Relaxed structures: R32 Ni3S2(10-11) on P4/mmm MnPt(001)

1 cell of Ni3S2(10-11) on 1 of MnPt(001), with [01-1-1] along [110]; the film is strained by −0.1% and −1.1% in the plane and +0.8% along its normal. The learned potential PET-MAD placed the film on the substrate, for up to three pairs of terminations. DFT then relaxed up to 6 Å on each side of the interface, with the rest of the substrate held and the rest of the film rigid, and the same atoms of each slab alone.

The interface (8 Mn, 9 Ni, 8 Pt and 6 S atoms), relaxed in r2SCAN+rVV10:
31
Lattice="3.9959 0 0 0 3.9959 0 0 0 38.4" pbc="T T F"
Pt 1.998 0 6.876
Pt 0 1.998 6.876
Mn 0 0 8.701
Mn 1.998 1.998 8.701
Pt 1.998 0 10.525
Pt 0 1.998 10.525
Mn 0 0 12.35
Mn 1.998 1.998 12.35
Pt 1.998 0 14.174
Pt 0 1.998 14.174
Mn 0.003 0.006 15.996
Mn 2 2.004 15.998
Pt 0.004 2.007 17.831
Pt 2.003 0.015 17.853
Mn 0.007 3.957 19.609
Mn 2.003 2.046 19.696
Ni 2.092 0.132 21.41
S 0.104 1.118 21.616
Ni 0.069 3.091 22.475
Ni 1.12 1.114 23.597
S 2.099 3.115 23.557
Ni 2.153 0.071 25.574
S 0.146 1.063 25.612
Ni 0.133 3.047 26.605
Ni 1.157 1.069 27.637
S 2.151 3.055 27.596
Ni 2.218 0.001 29.582
S 0.201 1.032 29.645
Ni 0.181 3.037 30.68
Ni 1.332 1.096 31.559
S 2.173 3.088 31.678

The strained slab of R32 Ni3S2(10-11) alone (9 Ni and 6 S atoms), relaxed in r2SCAN+rVV10:
15
Lattice="3.9959 0 0 0 3.9959 0 0 0 24" pbc="T T F"
S 0.224 1.251 6.912
Ni 2.222 0.397 7.045
Ni 0.169 3.249 7.925
Ni 1.13 1.296 9.021
S 2.164 3.268 8.955
Ni 2.187 0.228 10.968
S 0.179 1.221 11.013
Ni 0.169 3.202 12.004
Ni 1.192 1.224 13.036
S 2.187 3.21 12.995
Ni 2.254 0.155 14.981
S 0.237 1.187 15.044
Ni 0.217 3.192 16.079
Ni 1.368 1.251 16.959
S 2.209 3.243 17.077
